Relaxed surfaces of RhBi2 (P31m)

Miller indices refer to the conventional cell with roughly a = 6.5 Å, c = 6.1 Å. A slab's termination, or an adsorbate's site, needn't be the most stable one. Unless it was free, the lattice is the bulk crystal's, which may come from another functional.

A (0001) slab (12 Bi and 6 Rh atoms), relaxed in RPBE with the first 6 atoms held:
18
Lattice="6.5974 0 0 -3.2987 5.7135 0 0 0 24.0072" pbc="T T F"
Bi 3.299 1.905 10.071
Bi 0 3.809 10.071
Bi 0 0 10.894
Bi 2.574 0 13.113
Bi -1.287 2.229 13.113
Bi 2.012 3.484 13.113
Bi 2.548 0 7.177
Bi -1.274 2.207 7.177
Bi 2.025 3.507 7.177
Rh 4.922 0 8.77
Rh 0.838 1.451 8.77
Rh -2.461 4.262 8.77
Rh 4.922 0 14.734
Rh 0.838 1.451 14.734
Rh -2.461 4.263 14.734
Bi 3.299 1.905 15.977
Bi 0 3.809 15.977
Bi 0 0 16.87

A (0001) slab with O added as an adsorbate (12 Bi, 1 O and 6 Rh atoms), relaxed in RPBE with the first 10 atoms held:
19
Lattice="6.5974 0 0 -3.2987 5.7135 0 0 0 24.0072" pbc="T T F"
Bi 0 0 5.887
Bi 3.299 1.905 6.78
Bi 0 3.809 6.78
Rh 4.922 0 8.023
Rh 0.838 1.451 8.023
Rh -2.461 4.263 8.023
Bi 2.574 0 9.644
Bi -1.287 2.229 9.644
Bi 2.012 3.484 9.644
Bi 0 0 11.863
Bi 3.349 1.825 12.892
Bi 0.039 3.723 12.895
Rh 4.141 4.248 13.932
Rh 0.862 1.402 14.099
Rh 1.65 5.668 14.097
Bi 2.167 3.45 15.718
Bi -0.78 5.558 15.718
O 4.639 3.381 16.023
Bi 5.742 1.475 16.195

A (0001) slab with O added as an adsorbate (12 Bi, 1 O and 6 Rh atoms), relaxed in RPBE with the first 10 atoms held:
19
Lattice="6.5974 0 0 -3.2987 5.7135 0 0 0 24.0072" pbc="T T F"
Bi 0 0 5.887
Bi 3.299 1.905 6.78
Bi 0 3.809 6.78
Rh 4.922 0 8.023
Rh 0.838 1.451 8.023
Rh -2.461 4.263 8.023
Bi 2.574 0 9.644
Bi -1.287 2.229 9.644
Bi 2.012 3.484 9.644
Bi 0 0 11.863
Bi 3.298 1.906 12.854
Bi -0.001 3.811 12.858
Rh 0.768 1.463 14.092
Rh -2.417 4.317 14.093
Rh 1.647 5.651 14.092
Bi -1.289 2.286 15.743
Bi 1.962 3.456 15.741
Bi -0.676 5.689 15.742
O -0.001 3.811 16.914

A (0001) slab (12 Bi and 6 Rh atoms), relaxed in RPBE with the first 10 atoms held:
18
Lattice="6.5974 0 0 -3.2987 5.7135 0 0 0 24.0072" pbc="T T F"
Bi 0 0 5.887
Bi 3.299 1.905 6.78
Bi 0 3.809 6.78
Rh 4.922 0 8.023
Rh 0.838 1.451 8.023
Rh -2.461 4.263 8.023
Bi 2.574 0 9.644
Bi -1.287 2.229 9.644
Bi 2.012 3.484 9.644
Bi 0 0 11.863
Bi 3.297 1.909 12.865
Bi -0.003 3.813 12.865
Rh 4.945 0.004 14.064
Rh 0.823 1.433 14.064
Rh -2.476 4.289 14.068
Bi 2.554 0.006 15.674
Bi -1.281 2.219 15.672
Bi 2.016 3.504 15.674

A (0001) slab with OH added as an adsorbate (12 Bi, 1 H, 1 O and 6 Rh atoms), relaxed in RPBE with the first 12 atoms held:
20
Lattice="6.5974 0 0 -3.2987 5.7135 0 0 0 24.0072" pbc="T T F"
Bi 2.548 0 5.927
Bi -1.274 2.207 5.927
Bi 2.025 3.507 5.927
Rh 4.922 0 7.52
Rh 0.838 1.451 7.52
Rh -2.461 4.262 7.52
Bi 3.299 1.905 8.821
Bi 0 3.809 8.821
Bi 0 0 9.644
Bi 2.574 0 11.863
Bi -1.287 2.229 11.863
Bi 2.012 3.484 11.863
Rh 4.123 4.263 13.54
Rh 4.923 0.024 13.556
Rh 0.851 1.438 13.558
Bi 3.3 1.916 14.749
Bi -0.031 3.817 14.737
Bi -3.291 5.701 15.681
O -0.48 3.848 16.9
H 0.339 3.876 17.426
